Relaxed structures from a DFT study of F at the coincidence interface of Ir(111) with Ti(0001)

They can include metastable forms and reference structures, such as a clean host or a free molecule. Learned potentials proposed many of the starting structures, and made any amorphous part.

A periodic cell (FIr95Ti52), relaxed in r2SCAN with the first 29 atoms held:
148
Lattice="10.8748 0 0 -5.4374 9.4178 0 -5.4374 3.1393 22.3239" pbc="T T T"
Ti -0.002 6.284 19.04
Ti -1.006 3.312 19.089
Ti 2.098 4.224 19.104
Ti -5.723 4.814 19.077
Ti -2.835 5.494 19.104
Ti 3.073 6.9 19.089
Ti -4.778 7.693 19.085
Ti -2.073 8.639 19.089
Ti 0.731 9.132 19.104
Ti -7.268 9.715 19.085
Ti -4.272 10.86 19.085
Ti -1.306 11.481 19.077
Ti -9.289 11.973 19.077
Ir 2.733 3.051 21.202
Ir 5.435 3.144 21.175
Ir -2.685 3.217 21.197
Ir 0.084 3.154 21.236
Ir -4.169 5.532 21.202
Ir -1.327 5.504 21.198
Ir 1.336 5.526 21.198
Ir 3.996 5.493 21.197
Ir -2.755 7.774 21.236
Ir -0.015 7.821 21.198
Ir 2.666 7.923 21.236
Ir -1.316 10.141 21.197
Ir 1.43 10.268 21.202
Ir -5.53 7.881 21.323
Ir -4.059 10.115 21.323
Ir -6.73 10.272 21.323
Ir -0.005 1.581 1.173
Ir 2.714 1.595 1.171
Ir 5.471 1.586 1.168
Ir 8.172 1.57 1.172
Ir -1.39 3.935 1.197
Ir 1.331 3.929 1.196
Ir 4.079 3.924 1.17
Ir 6.798 3.96 1.169
Ir -2.698 6.339 1.195
Ir 0.012 6.298 1.23
Ir 2.76 6.267 1.197
Ir 5.464 6.31 1.172
Ir 1.407 8.623 1.194
Ir 4.109 8.644 1.174
Ir -4.063 8.673 1.184
Ir -1.331 8.69 1.197
Ir 1.381 0.824 3.388
Ir 4.105 0.826 3.39
Ir 6.82 0.808 3.395
Ir 9.533 0.808 3.388
Ir 0.003 3.163 3.392
Ir 2.737 3.169 3.393
Ir 5.46 3.165 3.395
Ir 8.163 3.159 3.396
Ir -1.344 5.52 3.404
Ir 1.385 5.513 3.408
Ir 4.113 5.511 3.39
Ir 6.822 5.522 3.392
Ir -2.688 7.892 3.396
Ir 0.031 7.88 3.4
Ir 2.755 7.863 3.393
Ir 5.468 7.875 3.389
Ir -1.329 2.401 5.609
Ir 1.388 2.379 5.597
Ir 4.104 2.376 5.611
Ir 6.827 2.391 5.615
Ir 0.027 4.748 5.612
Ir 2.745 4.732 5.613
Ir 5.455 4.736 5.614
Ir -2.702 4.756 5.609
Ir -4.054 7.101 5.598
Ir -1.334 7.106 5.594
Ir 1.405 7.095 5.605
Ir 4.121 7.101 5.589
Ir -2.688 9.45 5.6
Ir -5.4 9.458 5.593
Ir 0.045 9.453 5.607
Ir 2.768 9.457 5.601
Ir 0.02 1.629 7.822
Ir 2.76 1.596 7.825
Ir 5.489 1.609 7.839
Ir 8.198 1.624 7.834
Ir 4.106 3.928 7.813
Ir -1.353 3.997 7.808
Ir 1.373 3.981 7.849
Ir 6.822 3.965 7.837
Ir -2.695 6.345 7.812
Ir 0.073 6.33 7.824
Ir 2.755 6.279 7.835
Ir 5.474 6.298 7.817
Ir -4.032 8.685 7.82
Ir -1.288 8.686 7.805
Ir 1.444 8.685 7.793
Ir 4.143 8.678 7.814
Ir -0.012 3.268 10.027
Ir 4.088 5.464 10.027
Ir -1.304 5.658 10.035
Ir 2.859 7.846 10.032
Ir 0.165 7.905 9.994
Ir 2.684 3.142 10.091
Ir 5.467 3.157 10.15
Ir -2.698 3.267 10.133
Ti 1.425 5.551 10.122
Ir -5.363 7.895 10.104
Ir -2.652 7.956 10.081
Ir -4.06 10.245 10.103
Ir 1.481 10.255 10.135
Ir -4.059 5.584 10.158
Ir -1.269 10.216 10.161
Ir -6.707 10.261 10.17
Ti -2.278 1.927 12.236
Ti 0.71 2.58 12.203
Ti 3.79 3.651 12.172
Ti -1.434 4.665 12.159
Ti 4.512 6.472 12.201
Ti -3.467 7.041 12.237
Ti -0.77 7.928 12.194
Ti 2.095 8.594 12.17
Ti -2.682 10.115 12.245
Ti -4.27 4.196 12.283
Ti -5.601 9.221 12.273
Ti 0.205 10.812 12.267
F 0.408 4.507 13.256
Ti 7.033 2.544 14.514
Ti -0.962 3.236 14.541
Ti 2.056 4.053 14.534
Ti 4.931 4.783 14.515
Ti -2.954 5.489 14.507
Ti -0.084 6.236 14.479
Ti -5.072 7.609 14.544
Ti -2.205 8.417 14.532
Ti 0.703 9.077 14.499
Ti -7.237 9.757 14.518
Ti -1.396 11.34 14.511
Ti 2.891 6.958 14.562
Ti -4.326 10.507 14.562
Ti 1.615 5.79 16.705
Ti 0.824 2.929 16.779
Ti 3.712 3.644 16.835
Ti -4.177 4.288 16.822
Ti -1.263 5.025 16.758
Ti -6.281 6.509 16.832
Ti -3.346 7.177 16.802
Ti -0.507 7.903 16.773
Ti 2.4 8.633 16.786
Ti -2.593 10.127 16.826
Ti 0.321 10.808 16.825
Ti -7.573 11.486 16.827
Ti -5.498 9.367 16.862

A slab (FIr96Ti52, net moment 12.7 μB), relaxed in r2SCAN with the first 29 atoms held:
149
Lattice="10.8748 0 0 -5.4374 9.4178 0 0 0 33.02" pbc="T T F"
Ti -0.003 6.283 13.247
Ti 9.043 0.296 13.292
Ti 1.164 1.442 13.292
Ti 4.13 2.063 13.284
Ti 7.022 2.554 13.284
Ti -1.007 3.311 13.296
Ti 2.098 4.223 13.311
Ti 5.151 4.813 13.284
Ti -2.836 5.494 13.311
Ti 3.072 6.899 13.296
Ti 6.096 7.692 13.292
Ti -2.074 8.638 13.296
Ti 0.731 9.131 13.311
Ir 4.12 0.722 15.404
Ir 6.867 0.849 15.409
Ir 2.732 3.05 15.409
Ir 5.435 3.143 15.382
Ir 0.083 3.153 15.443
Ir 8.189 3.216 15.404
Ir -1.328 5.503 15.405
Ir 1.335 5.525 15.405
Ir 3.995 5.492 15.404
Ir 6.705 5.531 15.409
Ir -2.756 7.773 15.443
Ir -0.016 7.82 15.405
Ir 2.665 7.922 15.443
Ir 1.378 0.697 15.53
Ir 9.582 0.853 15.53
Ir 5.344 7.88 15.53
F -1.679 6.768 5.267
Ti -1.274 5.087 6.44
Ti -3.332 7.262 6.441
Ti -0.429 7.959 6.44
Ti 5.834 1.407 6.532
Ti 8.793 2.17 6.534
Ti 0.787 2.928 6.5
Ti 3.771 3.638 6.523
Ti 4.664 6.547 6.533
Ti 2.491 8.691 6.505
Ti 5.444 9.402 6.517
Ti 2.885 0.833 6.634
Ti 6.638 4.285 6.63
Ti 1.752 5.776 6.603
Ti -2.914 5.609 8.635
Ti -0.038 6.286 8.626
Ti -2.074 8.443 8.636
Ti 9.203 0.448 8.672
Ti 1.137 1.25 8.706
Ti 4.241 1.994 8.715
Ti 7.127 2.578 8.708
Ti -0.874 3.439 8.657
Ti 2.078 4.011 8.683
Ti 4.947 4.872 8.714
Ti 2.984 7.041 8.686
Ti 5.929 7.752 8.678
Ti 0.818 9.125 8.655
Ti 2.873 0.751 11.018
Ti 8.81 2.122 11.038
Ti 0.826 2.981 11.022
Ti 6.739 4.33 11.03
Ti -1.247 5.045 10.992
Ti 1.696 5.828 10.976
Ti 4.65 6.566 11.048
Ti -3.284 7.213 11.005
Ti -0.46 7.975 10.992
Ti 2.434 8.677 11.014
Ti 5.818 1.41 11.055
Ti 3.754 3.68 11.06
Ti 5.425 9.409 11.077
Ir 5.451 0.018 17.704
Ir 8.162 0.047 17.727
Ir 1.389 2.331 17.727
Ir 4.093 2.348 17.708
Ir -1.35 2.399 17.729
Ir 6.795 2.379 17.708
Ir 0.018 4.713 17.701
Ir 2.72 4.694 17.704
Ir 5.417 4.704 17.708
Ir 8.134 4.721 17.704
Ir -1.373 7.051 17.701
Ir 1.348 7.086 17.701
Ir 4.036 7.059 17.729
Ir 6.754 7.054 17.727
Ir -2.692 9.392 17.729
Ir -0.002 0.004 17.76
Ir 0.003 1.578 19.936
Ir 2.73 1.56 19.927
Ir 5.445 1.572 19.921
Ir 8.161 1.592 19.927
Ir -1.359 3.944 19.923
Ir 1.359 3.922 19.924
Ir 4.071 3.921 19.921
Ir 6.792 3.937 19.921
Ir -2.726 6.287 19.924
Ir -0.001 6.283 19.921
Ir 2.703 6.277 19.923
Ir 5.418 6.28 19.927
Ir -4.077 8.632 19.936
Ir -1.348 8.628 19.923
Ir 1.365 8.641 19.924
Ir 4.071 8.639 19.936
Ir 4.08 0.789 22.147
Ir 6.796 0.789 22.148
Ir 2.717 3.143 22.148
Ir 5.436 3.143 22.142
Ir 8.153 3.146 22.147
Ir 4.076 5.495 22.148
Ir 6.795 5.498 22.148
Ir 1.361 0.788 22.152
Ir 9.513 0.791 22.152
Ir -0.001 3.147 22.151
Ir -1.36 5.498 22.151
Ir 1.357 5.498 22.151
Ir 5.435 7.85 22.152
Ir -2.716 7.85 22.152
Ir -0.001 7.852 22.151
Ir 2.714 7.85 22.152
Ir -0.001 0.005 24.358
Ir 2.72 0.003 24.358
Ir 5.438 0.004 24.359
Ir 8.154 0.005 24.359
Ir -1.361 2.361 24.358
Ir 1.359 2.358 24.359
Ir 4.078 2.358 24.357
Ir 6.795 2.36 24.357
Ir -2.721 4.715 24.359
Ir -0.002 4.714 24.361
Ir 2.717 4.711 24.359
Ir 5.434 4.712 24.357
Ir -4.08 7.067 24.359
Ir -1.359 7.067 24.361
Ir 1.358 7.067 24.361
Ir 4.075 7.066 24.358
Ir 0 1.574 26.53
Ir 2.718 1.573 26.529
Ir 5.439 1.574 26.529
Ir 8.157 1.574 26.529
Ir -1.362 3.929 26.531
Ir 1.357 3.927 26.532
Ir 4.077 3.926 26.529
Ir 6.795 3.93 26.529
Ir -2.72 6.286 26.532
Ir -0.001 6.283 26.532
Ir 2.719 6.28 26.531
Ir 5.436 6.283 26.529
Ir -4.079 8.637 26.529
Ir -1.358 8.639 26.531
Ir 1.361 8.636 26.532
Ir 4.078 8.637 26.53

A slab (FIr96Ti52, net moment 13.2 μB), relaxed in r2SCAN with the first 29 atoms held:
149
Lattice="10.8748 0 0 -5.4374 9.4178 0 0 0 33.02" pbc="T T F"
Ti -0.003 6.283 13.247
Ti 9.043 0.296 13.292
Ti 1.164 1.442 13.292
Ti 4.13 2.063 13.284
Ti 7.022 2.554 13.284
Ti -1.007 3.311 13.296
Ti 2.098 4.223 13.311
Ti 5.151 4.813 13.284
Ti -2.836 5.494 13.311
Ti 3.072 6.899 13.296
Ti 6.096 7.692 13.292
Ti -2.074 8.638 13.296
Ti 0.731 9.131 13.311
Ir 4.12 0.722 15.404
Ir 6.867 0.849 15.409
Ir 2.732 3.05 15.409
Ir 5.435 3.143 15.382
Ir 0.083 3.153 15.443
Ir 8.189 3.216 15.404
Ir -1.328 5.503 15.405
Ir 1.335 5.525 15.405
Ir 3.995 5.492 15.404
Ir 6.705 5.531 15.409
Ir -2.756 7.773 15.443
Ir -0.016 7.82 15.405
Ir 2.665 7.922 15.443
Ir 1.378 0.697 15.53
Ir 9.582 0.853 15.53
Ir 5.344 7.88 15.53
F -0.003 6.284 5.161
Ti -1.189 5.095 6.43
Ti 1.62 5.852 6.432
Ti -0.441 7.905 6.432
Ti -0.003 0.005 6.491
Ti 2.956 0.742 6.508
Ti 5.794 1.437 6.539
Ti 8.753 2.198 6.509
Ti 3.778 3.687 6.54
Ti 6.732 4.308 6.54
Ti 4.594 6.49 6.509
Ti 0.824 2.835 6.63
Ti -3.403 7.292 6.63
Ti 2.572 8.722 6.63
Ti 9.273 0.555 8.697
Ti 1.274 1.114 8.697
Ti 4.12 1.982 8.686
Ti 7.097 2.587 8.687
Ti -0.918 3.424 8.672
Ti 2.082 4.173 8.654
Ti 5.086 4.862 8.688
Ti -2.873 5.533 8.653
Ti -0.003 6.282 8.667
Ti 2.931 6.92 8.673
Ti 5.756 7.762 8.697
Ti -2.023 8.505 8.673
Ti 0.783 9.143 8.653
Ti 2.881 0.747 11.048
Ti 5.802 1.417 11.045
Ti 8.787 2.131 11.048
Ti 0.838 2.968 10.979
Ti 3.755 3.688 11.045
Ti 6.745 4.325 11.045
Ti -1.244 5.046 11
Ti 1.688 5.826 11
Ti 4.634 6.554 11.048
Ti -3.295 7.211 10.98
Ti -0.454 7.976 11
Ti 2.447 8.67 10.98
Ti -0.003 0.004 11.088
Ir 5.451 0.017 17.704
Ir 8.162 0.047 17.727
Ir 1.389 2.331 17.727
Ir 4.092 2.348 17.708
Ir -1.35 2.399 17.729
Ir 6.794 2.379 17.708
Ir 0.018 4.713 17.701
Ir 2.72 4.693 17.704
Ir 5.417 4.704 17.707
Ir 8.134 4.72 17.704
Ir -1.373 7.05 17.701
Ir 1.347 7.086 17.701
Ir 4.035 7.058 17.729
Ir 6.754 7.053 17.727
Ir -2.693 9.392 17.729
Ir -0.002 0.004 17.76
Ir 0.003 1.577 19.936
Ir 2.73 1.559 19.926
Ir 5.445 1.572 19.921
Ir 8.161 1.591 19.927
Ir -1.359 3.943 19.923
Ir 1.358 3.921 19.923
Ir 4.071 3.921 19.92
Ir 6.792 3.936 19.921
Ir -2.726 6.286 19.924
Ir -0.002 6.282 19.921
Ir 2.703 6.276 19.923
Ir 5.417 6.279 19.927
Ir -4.078 8.631 19.936
Ir -1.348 8.628 19.923
Ir 1.364 8.64 19.924
Ir 4.071 8.639 19.936
Ir 4.079 0.788 22.147
Ir 6.795 0.788 22.148
Ir 2.716 3.142 22.148
Ir 5.435 3.142 22.142
Ir 8.152 3.145 22.147
Ir 4.075 5.495 22.147
Ir 6.794 5.498 22.148
Ir 1.36 0.788 22.151
Ir 9.512 0.79 22.152
Ir -0.002 3.146 22.151
Ir -1.361 5.497 22.151
Ir 1.357 5.497 22.151
Ir -2.717 7.849 22.152
Ir 2.714 7.849 22.152
Ir 5.434 7.849 22.152
Ir -0.002 7.851 22.151
Ir -0.002 0.004 24.358
Ir 2.719 0.002 24.358
Ir 5.437 0.003 24.359
Ir 8.154 0.004 24.359
Ir -1.362 2.36 24.358
Ir 1.358 2.357 24.359
Ir 4.077 2.357 24.357
Ir 6.794 2.36 24.357
Ir -2.722 4.714 24.359
Ir -0.003 4.713 24.361
Ir 2.716 4.71 24.359
Ir 5.434 4.711 24.357
Ir -1.36 7.066 24.361
Ir 1.357 7.066 24.361
Ir 4.074 7.066 24.358
Ir 6.794 7.066 24.359
Ir -0.001 1.573 26.53
Ir 2.717 1.572 26.529
Ir 5.438 1.573 26.529
Ir 8.156 1.573 26.529
Ir -1.363 3.928 26.531
Ir 1.356 3.926 26.531
Ir 4.076 3.925 26.529
Ir 6.794 3.929 26.529
Ir -2.72 6.284 26.532
Ir -0.002 6.282 26.532
Ir 2.718 6.279 26.531
Ir 5.435 6.282 26.529
Ir -4.079 8.636 26.529
Ir -1.359 8.638 26.531
Ir 1.361 8.635 26.532
Ir 4.077 8.636 26.53

A slab (FIr96Ti52, net moment 14.1 μB), relaxed in r2SCAN with the first 29 atoms held:
149
Lattice="10.8748 0 0 -5.4374 9.4178 0 0 0 33.02" pbc="T T F"
Ti -0.003 6.283 13.247
Ti 9.043 0.296 13.292
Ti 1.164 1.442 13.292
Ti 4.13 2.063 13.284
Ti 7.022 2.554 13.284
Ti -1.007 3.311 13.296
Ti 2.098 4.223 13.311
Ti 5.151 4.813 13.284
Ti -2.836 5.494 13.311
Ti 3.072 6.899 13.296
Ti 6.096 7.692 13.292
Ti -2.074 8.638 13.296
Ti 0.731 9.131 13.311
Ir 4.12 0.722 15.404
Ir 6.867 0.849 15.409
Ir 2.732 3.05 15.409
Ir 5.435 3.143 15.382
Ir 0.083 3.153 15.443
Ir 8.189 3.216 15.404
Ir -1.328 5.503 15.405
Ir 1.335 5.525 15.405
Ir 3.995 5.492 15.404
Ir 6.705 5.531 15.409
Ir -2.756 7.773 15.443
Ir -0.016 7.82 15.405
Ir 2.665 7.922 15.443
Ir 1.378 0.697 15.53
Ir 9.582 0.853 15.53
Ir 5.344 7.88 15.53
Ti 10.871 0.004 6.511
Ti 2.902 0.747 6.529
Ti 5.837 1.453 6.532
Ti 8.775 2.149 6.53
Ti 0.825 2.901 6.497
Ti 3.768 3.639 6.531
Ti 6.697 4.338 6.531
Ti -1.258 5.067 6.499
Ti 1.675 5.805 6.499
Ti 4.624 6.533 6.53
Ti -3.347 7.256 6.497
Ti -0.429 7.977 6.5
Ti 2.511 8.691 6.497
Ti -0.004 6.282 8.648
Ti 9.204 0.445 8.68
Ti 1.212 1.227 8.68
Ti 4.166 1.938 8.685
Ti 7.11 2.648 8.686
Ti -0.854 3.386 8.659
Ti 2.063 4.102 8.656
Ti 5.024 4.841 8.685
Ti -2.925 5.583 8.656
Ti 2.93 6.995 8.659
Ti 5.885 7.757 8.68
Ti -2.088 8.468 8.659
Ti 0.852 9.162 8.656
Ti 2.872 0.748 11.037
Ti 5.811 1.421 11.047
Ti 8.79 2.123 11.037
Ti 0.836 2.975 11.012
Ti 3.754 3.677 11.046
Ti 6.737 4.33 11.047
Ti -1.244 5.04 10.996
Ti 1.692 5.829 10.996
Ti 4.64 6.559 11.038
Ti -3.288 7.21 11.013
Ti -0.459 7.978 10.996
Ti 2.442 8.663 11.013
Ti 10.871 0.003 11.075
Ir 5.451 0.018 17.703
Ir 8.162 0.047 17.726
Ir 1.39 2.331 17.727
Ir 4.093 2.348 17.706
Ir -1.35 2.399 17.728
Ir 6.795 2.379 17.707
Ir 0.019 4.713 17.7
Ir 2.72 4.693 17.704
Ir 5.416 4.703 17.707
Ir 8.136 4.72 17.704
Ir -1.371 7.051 17.702
Ir 1.348 7.087 17.7
Ir 4.035 7.058 17.729
Ir 6.754 7.055 17.735
Ir -2.691 9.394 17.729
Ir -0.003 0.006 17.759
Ir 0.004 1.58 19.937
Ir 2.73 1.562 19.927
Ir 5.445 1.573 19.919
Ir 8.162 1.592 19.925
Ir -1.357 3.943 19.924
Ir 1.359 3.922 19.926
Ir 4.069 3.921 19.922
Ir 6.793 3.938 19.919
Ir -2.726 6.287 19.923
Ir 0 6.282 19.922
Ir 2.702 6.276 19.924
Ir 5.418 6.28 19.926
Ir -4.077 8.632 19.935
Ir -1.348 8.629 19.922
Ir 1.365 8.64 19.922
Ir 4.072 8.639 19.934
Ir 1.361 0.786 22.146
Ir 4.079 0.79 22.145
Ir 6.796 0.789 22.144
Ir 5.435 3.144 22.14
Ir 8.154 3.147 22.146
Ir -1.363 5.5 22.145
Ir 4.078 5.497 22.141
Ir 2.714 7.849 22.149
Ir -0.001 7.851 22.149
Ir 9.514 0.792 22.15
Ir 0 3.148 22.156
Ir 2.716 3.144 22.152
Ir 1.357 5.497 22.155
Ir 6.795 5.496 22.152
Ir -2.714 7.852 22.157
Ir 5.433 7.851 22.157
Ir 0.001 0.009 24.351
Ir 2.717 0.007 24.352
Ir 5.439 0.005 24.353
Ir 8.154 0.005 24.353
Ir -1.359 2.362 24.356
Ir 1.359 2.374 24.387
Ir 4.077 2.359 24.354
Ir 6.795 2.36 24.351
Ir -2.718 4.716 24.353
Ir 0.011 4.707 24.389
Ir 2.703 4.704 24.389
Ir 5.43 4.713 24.351
Ir -4.08 7.067 24.353
Ir -1.358 7.064 24.354
Ir 1.358 7.065 24.358
Ir 4.073 7.062 24.351
Ir -0.016 1.552 26.523
Ir 2.735 1.552 26.522
Ir 5.442 1.573 26.527
Ir 8.155 1.573 26.526
Ir -1.389 3.927 26.524
Ir 4.104 3.922 26.522
Ir 6.795 3.93 26.526
Ir -2.721 6.286 26.527
Ir -0.012 6.308 26.525
Ir 2.729 6.305 26.524
Ir 5.437 6.284 26.524
Ir -4.079 8.637 26.525
Ir -1.359 8.639 26.528
Ir 1.362 8.639 26.529
Ir 4.078 8.636 26.526
Ir 1.358 3.927 26.597
F 1.35 3.931 28.541
